Relaxed structures from a DFT study of these cases:
- F in place of one Co atom 0.1 Å below the Co/Si-terminated CoSi(100) surface
- F in place of one Co atom 3.0 Å below the Co/Si-terminated CoSi(100) surface
- F in place of one Co atom 4.3 Å below the Co/Si-terminated CoSi(100) surface

They can include metastable forms, forms that only their symmetry keeps from distorting, and reference structures, such as a clean host or a free molecule. Many lattices were held, and may come from another functional. Learned potentials proposed many of the starting structures, and made any amorphous part.

A slab (39 Co, 1 F and 40 Si atoms), relaxed in rev-vdW-DF2 with the first 24 atoms held:
80
Lattice="8.833 0 0 0 8.833 0 0 0 23.3" pbc="T T F"
Co 3.776 1.568 5.5
Co 8.193 1.568 5.5
Co 3.776 5.985 5.5
Co 8.193 5.985 5.5
Si 2.903 3.722 5.555
Si 7.319 3.722 5.555
Si 2.903 8.139 5.555
Si 7.319 8.139 5.555
Si 1.514 1.514 6.374
Si 5.93 1.514 6.374
Co 0.64 3.776 6.428
Co 5.056 3.776 6.428
Si 1.514 5.93 6.374
Si 5.93 5.93 6.374
Co 0.64 8.193 6.428
Co 5.056 8.193 6.428
Co 2.848 2.848 7.708
Co 7.265 2.848 7.708
Co 2.848 7.265 7.708
Co 7.265 7.265 7.708
Si 3.722 0.695 7.763
Si 8.139 0.695 7.763
Si 3.722 5.111 7.763
Si 8.139 5.111 7.763
Co 1.576 0.634 8.632
Co 5.991 0.632 8.63
Si 0.688 2.893 8.565
Si 5.105 2.893 8.566
Co 1.575 5.044 8.633
Co 5.993 5.049 8.632
Si 0.689 7.307 8.564
Si 5.102 7.309 8.565
Co 3.775 1.554 9.923
Co 8.197 1.556 9.918
Co 3.773 5.971 9.922
Co 8.199 5.967 9.925
Si 2.907 3.709 9.974
Si 7.325 3.711 9.974
Si 2.9 8.126 9.974
Si 7.317 8.125 9.965
Si 1.512 1.509 10.785
Si 5.93 1.506 10.782
Co 0.651 3.766 10.844
Co 5.06 3.76 10.825
Si 1.514 5.912 10.793
Si 5.927 5.92 10.782
Co 0.639 8.174 10.816
Co 5.052 8.182 10.834
Co 2.858 2.846 12.127
Co 7.266 2.833 12.114
Co 2.818 7.239 12.126
Co 7.246 7.256 12.104
Si 3.725 0.672 12.201
Si 8.139 0.669 12.189
Si 3.722 5.098 12.188
Si 8.149 5.079 12.205
Co 1.574 0.626 12.979
Co 5.989 0.658 13.016
Si 0.708 2.893 13.023
Si 5.135 2.899 13.002
Co 5.991 5.076 13.006
Si 0.671 7.303 12.967
Si 5.103 7.316 12.997
Co 1.568 5.01 13.14
Co 3.706 1.579 14.333
Co 8.202 1.609 14.305
Co 3.74 5.994 14.309
Co 8.142 5.979 14.294
Si 2.996 3.75 14.426
Si 7.398 3.767 14.498
Si 7.273 8.148 14.54
Si 2.854 8.127 14.583
Co 5.157 3.789 15.117
Co 0.609 8.179 15.058
Co 5.075 8.219 15.101
Si 1.5 1.437 15.159
Si 5.918 1.591 15.167
Si 5.9 6.022 15.158
Si 1.436 6.058 15.249
F 1.627 5.383 16.732

A slab (39 Co, 1 F and 40 Si atoms), relaxed in rev-vdW-DF2 with the first 24 atoms held:
80
Lattice="8.833 0 0 0 8.833 0 0 0 23.3" pbc="T T F"
Co 3.776 1.568 5.5
Co 8.193 1.568 5.5
Co 3.776 5.985 5.5
Co 8.193 5.985 5.5
Si 2.903 3.722 5.555
Si 7.319 3.722 5.555
Si 2.903 8.139 5.555
Si 7.319 8.139 5.555
Si 1.514 1.514 6.374
Si 5.93 1.514 6.374
Co 0.64 3.776 6.428
Co 5.056 3.776 6.428
Si 1.514 5.93 6.374
Si 5.93 5.93 6.374
Co 0.64 8.193 6.428
Co 5.056 8.193 6.428
Co 2.848 2.848 7.708
Co 7.265 2.848 7.708
Co 2.848 7.265 7.708
Co 7.265 7.265 7.708
Si 3.722 0.695 7.763
Si 8.139 0.695 7.763
Si 3.722 5.111 7.763
Si 8.139 5.111 7.763
Co 1.577 0.633 8.631
Co 5.991 0.632 8.631
Si 0.688 2.893 8.566
Si 5.105 2.894 8.565
Co 1.575 5.044 8.631
Co 5.994 5.049 8.634
Si 0.688 7.306 8.564
Si 5.102 7.309 8.566
Co 3.778 1.554 9.917
Co 8.194 1.556 9.917
Co 3.777 5.971 9.924
Co 8.199 5.965 9.925
Si 2.909 3.711 9.973
Si 7.325 3.712 9.977
Si 2.903 8.126 9.975
Si 7.313 8.122 9.967
Si 1.511 1.51 10.779
Si 5.927 1.511 10.783
Co 0.65 3.767 10.847
Co 5.062 3.764 10.823
Si 1.52 5.908 10.79
Si 5.926 5.92 10.787
Co 0.637 8.169 10.812
Co 5.053 8.185 10.838
Co 2.844 2.842 12.106
Co 7.257 2.836 12.119
Co 2.829 7.237 12.122
Co 7.253 7.25 12.113
Si 3.728 0.691 12.206
Si 8.133 0.673 12.179
Si 3.721 5.079 12.21
Si 8.15 5.07 12.211
Si 0.665 7.292 12.95
Co 1.569 0.617 12.962
Co 5.984 0.668 13.016
Si 0.729 2.889 13.043
Si 5.11 2.918 13.007
Co 5.988 5.088 13.017
Si 5.101 7.317 12.998
Co 1.596 4.985 13.116
Co 8.203 1.597 14.295
Co 3.72 5.986 14.338
Co 8.15 5.958 14.31
Co 3.677 1.645 14.357
Si 7.403 3.745 14.484
Si 7.268 8.148 14.536
Si 2.881 8.182 14.53
Si 2.893 3.807 14.798
Co 5.167 3.8 15.107
Si 1.493 6.147 15.105
Co 0.606 8.177 15.051
Co 5.072 8.232 15.094
Si 1.494 1.391 15.156
Si 5.903 1.6 15.163
Si 5.886 6.035 15.172
F 2.082 3.943 16.29

A slab (39 Co, 1 F and 40 Si atoms), relaxed in rev-vdW-DF2 with the first 24 atoms held:
80
Lattice="8.833 0 0 0 8.833 0 0 0 23.3" pbc="T T F"
Co 3.776 1.568 5.5
Co 8.193 1.568 5.5
Co 3.776 5.985 5.5
Co 8.193 5.985 5.5
Si 2.903 3.722 5.555
Si 7.319 3.722 5.555
Si 2.903 8.139 5.555
Si 7.319 8.139 5.555
Si 1.514 1.514 6.374
Si 5.93 1.514 6.374
Co 0.64 3.776 6.428
Co 5.056 3.776 6.428
Si 1.514 5.93 6.374
Si 5.93 5.93 6.374
Co 0.64 8.193 6.428
Co 5.056 8.193 6.428
Co 2.848 2.848 7.708
Co 7.265 2.848 7.708
Co 2.848 7.265 7.708
Co 7.265 7.265 7.708
Si 3.722 0.695 7.763
Si 8.139 0.695 7.763
Si 3.722 5.111 7.763
Si 8.139 5.111 7.763
Co 1.575 0.631 8.634
Co 5.992 0.631 8.631
Si 0.689 2.889 8.567
Si 5.104 2.892 8.564
Co 1.576 5.049 8.628
Co 5.992 5.047 8.63
Si 0.69 7.311 8.564
Si 5.104 7.311 8.567
Co 8.2 1.549 9.928
Co 3.779 1.555 9.918
Co 3.778 5.975 9.919
Co 8.195 5.971 9.917
Si 2.9 3.706 9.968
Si 7.314 3.702 9.973
Si 2.911 8.14 9.985
Si 7.32 8.126 9.973
Si 1.522 1.492 10.811
Si 5.928 1.501 10.783
Co 0.641 3.753 10.821
Co 5.053 3.752 10.834
Si 1.518 5.924 10.775
Si 5.93 5.916 10.783
Co 0.648 8.183 10.835
Co 5.058 8.184 10.833
Co 2.863 2.823 12.124
Co 7.243 2.823 12.12
Co 2.849 7.261 12.126
Co 7.258 7.253 12.119
Si 8.148 0.667 12.199
Si 3.736 5.091 12.178
Si 8.136 5.075 12.179
Si 3.755 0.71 12.279
Co 5.979 0.65 13.022
Si 5.04 2.835 13.036
Si 0.705 2.873 12.977
Co 5.99 5.039 12.999
Co 1.581 5.057 12.968
Si 0.691 7.308 12.975
Si 5.114 7.308 12.991
Co 1.62 0.675 13.129
Co 8.12 1.561 14.307
Co 3.743 5.961 14.298
Co 8.139 5.953 14.291
Si 2.911 3.695 14.437
Si 7.3 3.715 14.533
Si 2.901 8.107 14.521
Si 7.3 8.138 14.526
Co 0.686 3.767 15.05
Si 5.779 1.59 15.121
Co 5.062 3.782 15.09
Si 1.486 5.981 15.104
Co 0.654 8.153 15.053
Co 5.084 8.166 15.107
Si 5.905 5.979 15.153
Si 1.31 1.582 15.327
F 2.021 1.363 16.797

A slab (39 Co, 1 F and 40 Si atoms), relaxed in rev-vdW-DF2 with the first 24 atoms held:
80
Lattice="8.833 0 0 0 8.833 0 0 0 23.3" pbc="T T F"
Co 3.776 1.568 5.5
Co 8.193 1.568 5.5
Co 3.776 5.985 5.5
Co 8.193 5.985 5.5
Si 2.903 3.722 5.555
Si 7.319 3.722 5.555
Si 2.903 8.139 5.555
Si 7.319 8.139 5.555
Si 1.514 1.514 6.374
Si 5.93 1.514 6.374
Co 0.64 3.776 6.428
Co 5.056 3.776 6.428
Si 1.514 5.93 6.374
Si 5.93 5.93 6.374
Co 0.64 8.193 6.428
Co 5.056 8.193 6.428
Co 2.848 2.848 7.708
Co 7.265 2.848 7.708
Co 2.848 7.265 7.708
Co 7.265 7.265 7.708
Si 3.722 0.695 7.763
Si 8.139 0.695 7.763
Si 3.722 5.111 7.763
Si 8.139 5.111 7.763
Co 1.572 0.65 8.622
Co 5.986 0.641 8.616
Si 0.676 2.891 8.575
Si 5.11 2.907 8.57
Co 1.564 5.046 8.638
Si 0.689 7.314 8.568
Si 5.105 7.305 8.556
Co 6.007 5.057 8.653
Co 3.784 1.567 9.907
Co 3.79 5.972 9.915
Co 8.183 5.989 9.948
Si 2.903 8.128 9.947
Co 8.178 1.521 9.959
Si 2.91 3.723 9.975
Si 7.316 3.706 9.989
Si 7.294 8.088 9.964
Si 1.541 1.517 10.768
Si 5.925 1.5 10.794
Co 0.632 3.763 10.841
Co 5.071 3.787 10.839
Si 1.499 5.931 10.788
Co 0.692 8.177 10.809
Co 5.044 8.181 10.808
Si 5.995 6.014 10.857
Co 7.26 2.845 12.149
Co 2.839 2.854 12.129
Co 2.858 7.256 12.092
Si 3.725 0.7 12.181
Si 8.252 0.779 12.223
Si 3.726 5.097 12.181
Si 8.115 5.155 12.191
F 7.398 8.076 12.551
Si 5.072 7.296 12.946
Co 1.584 0.652 13.005
Co 5.896 0.751 13.021
Si 0.699 2.934 13.03
Si 5.097 2.924 13.008
Co 1.591 5.072 13.024
Co 6 5.096 13.003
Si 0.797 7.293 13.04
Co 3.713 1.577 14.332
Co 3.733 5.989 14.312
Co 8.146 1.575 14.363
Co 8.21 5.986 14.368
Si 2.915 3.748 14.546
Si 2.907 8.163 14.539
Si 7.338 3.77 14.557
Co 0.719 3.783 15.142
Co 5.117 3.805 15.118
Si 5.933 6.043 15.117
Co 0.696 8.222 15.1
Co 5.115 8.213 15.06
Si 7.334 8.199 15.061
Si 1.489 1.591 15.188
Si 5.89 1.599 15.18
Si 1.518 6.003 15.21

A slab (39 Co, 1 F and 40 Si atoms), relaxed in rev-vdW-DF2 with the first 24 atoms held:
80
Lattice="8.833 0 0 0 8.833 0 0 0 23.3" pbc="T T F"
Co 3.776 1.568 5.5
Co 8.193 1.568 5.5
Co 3.776 5.985 5.5
Co 8.193 5.985 5.5
Si 2.903 3.722 5.555
Si 7.319 3.722 5.555
Si 2.903 8.139 5.555
Si 7.319 8.139 5.555
Si 1.514 1.514 6.374
Si 5.93 1.514 6.374
Co 0.64 3.776 6.428
Co 5.056 3.776 6.428
Si 1.514 5.93 6.374
Si 5.93 5.93 6.374
Co 0.64 8.193 6.428
Co 5.056 8.193 6.428
Co 2.848 2.848 7.708
Co 7.265 2.848 7.708
Co 2.848 7.265 7.708
Co 7.265 7.265 7.708
Si 3.722 0.695 7.763
Si 8.139 0.695 7.763
Si 3.722 5.111 7.763
Si 8.139 5.111 7.763
Co 1.58 0.644 8.618
Co 5.997 0.622 8.632
Si 0.686 2.897 8.558
Si 5.106 2.897 8.568
Co 1.566 5.058 8.64
Co 5.997 5.053 8.65
Si 0.678 7.32 8.572
Si 5.11 7.301 8.565
Co 3.785 1.549 9.917
Co 8.19 1.562 9.908
Co 3.79 5.978 9.925
Co 8.169 5.973 9.949
Si 2.908 3.719 9.966
Si 7.304 3.696 9.967
Si 2.909 8.128 9.957
Si 7.29 8.086 10.034
Si 1.53 1.517 10.76
Si 5.927 1.482 10.79
Co 0.643 3.747 10.809
Co 5.051 3.765 10.833
Si 1.47 5.951 10.786
Co 0.648 8.223 10.801
Si 5.992 5.97 10.871
Co 5.079 8.155 10.851
Co 7.23 2.838 12.13
Co 2.822 2.851 12.122
Co 2.85 7.255 12.097
Si 3.726 0.675 12.185
Si 8.154 0.758 12.169
Si 8.078 5.014 12.163
Si 3.694 5.085 12.181
F 7.797 7.337 12.907
Co 1.562 0.652 13.003
Co 5.982 0.68 13.007
Si 0.679 2.907 12.996
Si 5.074 2.875 12.993
Co 5.962 5.023 13.019
Co 1.5 5.114 12.992
Si 5.133 7.267 12.955
Si 0.777 7.356 13.046
Co 3.695 1.559 14.305
Co 8.126 1.553 14.332
Co 3.699 5.975 14.296
Co 8.083 5.881 14.39
Si 2.861 3.741 14.507
Si 2.895 8.145 14.534
Si 7.261 3.703 14.591
Co 0.656 3.789 15.097
Co 5.048 3.76 15.119
Co 5.113 8.147 15.058
Si 1.471 1.61 15.163
Si 5.838 1.58 15.179
Si 1.463 5.999 15.175
Si 5.855 5.969 15.168
Co 0.686 8.205 15.161
Si 7.3 8.346 15.152

A slab (39 Co, 1 F and 40 Si atoms), relaxed in rev-vdW-DF2 with the first 24 atoms held:
80
Lattice="8.833 0 0 0 8.833 0 0 0 23.3" pbc="T T F"
Co 3.776 1.568 5.5
Co 8.193 1.568 5.5
Co 3.776 5.985 5.5
Co 8.193 5.985 5.5
Si 2.903 3.722 5.555
Si 7.319 3.722 5.555
Si 2.903 8.139 5.555
Si 7.319 8.139 5.555
Si 1.514 1.514 6.374
Si 5.93 1.514 6.374
Co 0.64 3.776 6.428
Co 5.056 3.776 6.428
Si 1.514 5.93 6.374
Si 5.93 5.93 6.374
Co 0.64 8.193 6.428
Co 5.056 8.193 6.428
Co 2.848 2.848 7.708
Co 7.265 2.848 7.708
Co 2.848 7.265 7.708
Co 7.265 7.265 7.708
Si 3.722 0.695 7.763
Si 8.139 0.695 7.763
Si 3.722 5.111 7.763
Si 8.139 5.111 7.763
Si 5.099 7.251 8.461
Co 1.549 0.63 8.624
Co 6.027 0.691 8.586
Si 0.674 2.881 8.563
Si 5.094 2.875 8.565
Co 1.541 5.038 8.607
Co 5.966 5.059 8.643
Si 0.688 7.288 8.569
Co 3.741 1.516 9.927
Co 8.171 1.538 9.934
Co 3.685 5.838 9.947
Co 8.171 5.952 9.949
Si 2.857 3.673 9.972
Si 7.295 3.67 9.97
Si 2.829 8.126 10.026
Si 7.417 8.132 9.952
F 5.18 7.74 10.21
Si 1.481 1.485 10.801
Si 5.861 1.471 10.809
Co 0.614 3.73 10.838
Co 5.023 3.709 10.832
Si 5.968 5.769 10.83
Si 1.495 5.877 10.801
Co 0.639 8.148 10.866
Si 3.751 0.586 12.122
Co 2.817 2.803 12.127
Co 7.228 2.819 12.138
Co 2.824 7.24 12.14
Co 7.241 7.222 12.131
Si 8.096 0.64 12.196
Si 3.704 5.085 12.197
Si 8.141 5.06 12.227
Co 1.563 0.614 13.02
Co 5.952 0.607 12.996
Si 0.673 2.863 13.008
Si 5.077 2.878 13.005
Co 1.557 5.042 13.038
Co 5.968 5.047 13.034
Si 0.671 7.282 13.031
Si 5.052 7.331 12.988
Co 3.708 1.534 14.285
Co 8.116 1.539 14.312
Co 8.121 5.95 14.343
Co 3.706 5.961 14.332
Si 2.875 3.703 14.529
Si 7.289 3.708 14.55
Si 7.29 8.126 14.523
Si 2.872 8.134 14.56
Co 0.662 3.756 15.122
Co 5.07 3.769 15.113
Co 0.657 8.182 15.132
Co 5.079 8.192 15.133
Si 1.458 1.556 15.167
Si 5.862 1.572 15.168
Si 1.45 5.98 15.195
Si 5.864 5.997 15.176

A slab (39 Co, 1 F and 40 Si atoms), relaxed in rev-vdW-DF2 with the first 24 atoms held:
80
Lattice="8.833 0 0 0 8.833 0 0 0 23.3" pbc="T T F"
Co 3.776 1.568 5.5
Co 8.193 1.568 5.5
Co 3.776 5.985 5.5
Co 8.193 5.985 5.5
Si 2.903 3.722 5.555
Si 7.319 3.722 5.555
Si 2.903 8.139 5.555
Si 7.319 8.139 5.555
Si 1.514 1.514 6.374
Si 5.93 1.514 6.374
Co 0.64 3.776 6.428
Co 5.056 3.776 6.428
Si 1.514 5.93 6.374
Si 5.93 5.93 6.374
Co 0.64 8.193 6.428
Co 5.056 8.193 6.428
Co 2.848 2.848 7.708
Co 7.265 2.848 7.708
Co 2.848 7.265 7.708
Co 7.265 7.265 7.708
Si 3.722 0.695 7.763
Si 8.139 0.695 7.763
Si 3.722 5.111 7.763
Si 8.139 5.111 7.763
Co 1.559 0.662 8.618
Si 0.686 2.898 8.564
Si 5.11 2.88 8.572
Co 1.583 5.047 8.624
Co 5.997 5.032 8.624
Si 0.687 7.323 8.567
Si 5.105 7.323 8.581
Co 5.993 0.609 8.683
Co 3.794 1.523 9.948
Co 8.199 1.57 9.929
Co 3.809 5.986 9.892
Co 8.208 5.961 9.911
Si 2.868 8.151 9.946
Si 2.915 3.717 9.965
Si 7.321 3.706 9.982
Si 7.329 8.134 9.991
Si 1.528 1.521 10.794
Si 5.932 1.483 10.839
Co 0.652 3.761 10.829
Co 5.069 3.768 10.839
Si 1.496 5.897 10.764
Si 5.974 5.891 10.774
Co 0.643 8.213 10.818
F 4.548 7.862 11.87
Co 2.859 2.918 12.126
Co 7.293 2.878 12.146
Co 2.696 7.187 12.074
Co 7.357 7.247 12.086
Si 8.183 0.704 12.216
Si 3.84 0.868 12.161
Si 3.748 5.122 12.214
Si 8.192 5.095 12.233
Co 1.677 0.666 12.999
Si 0.733 2.926 13.014
Co 6.028 5.115 13.036
Si 0.694 7.367 13.039
Co 6.112 0.759 13.105
Si 5.164 2.966 13.053
Co 1.588 5.084 13.061
Si 5.5 7.303 13.292
Co 3.778 1.603 14.315
Co 3.8 6.037 14.323
Co 8.224 1.64 14.352
Co 8.166 6.051 14.357
Si 2.94 3.782 14.545
Si 2.953 8.175 14.528
Si 7.347 3.795 14.603
Si 7.395 8.279 14.726
Co 0.732 3.836 15.135
Co 0.759 8.264 15.149
Si 1.552 1.633 15.173
Co 5.121 3.817 15.169
Si 1.517 6.054 15.19
Co 5.148 8.272 15.204
Si 5.929 1.658 15.264
Si 5.919 5.974 15.368
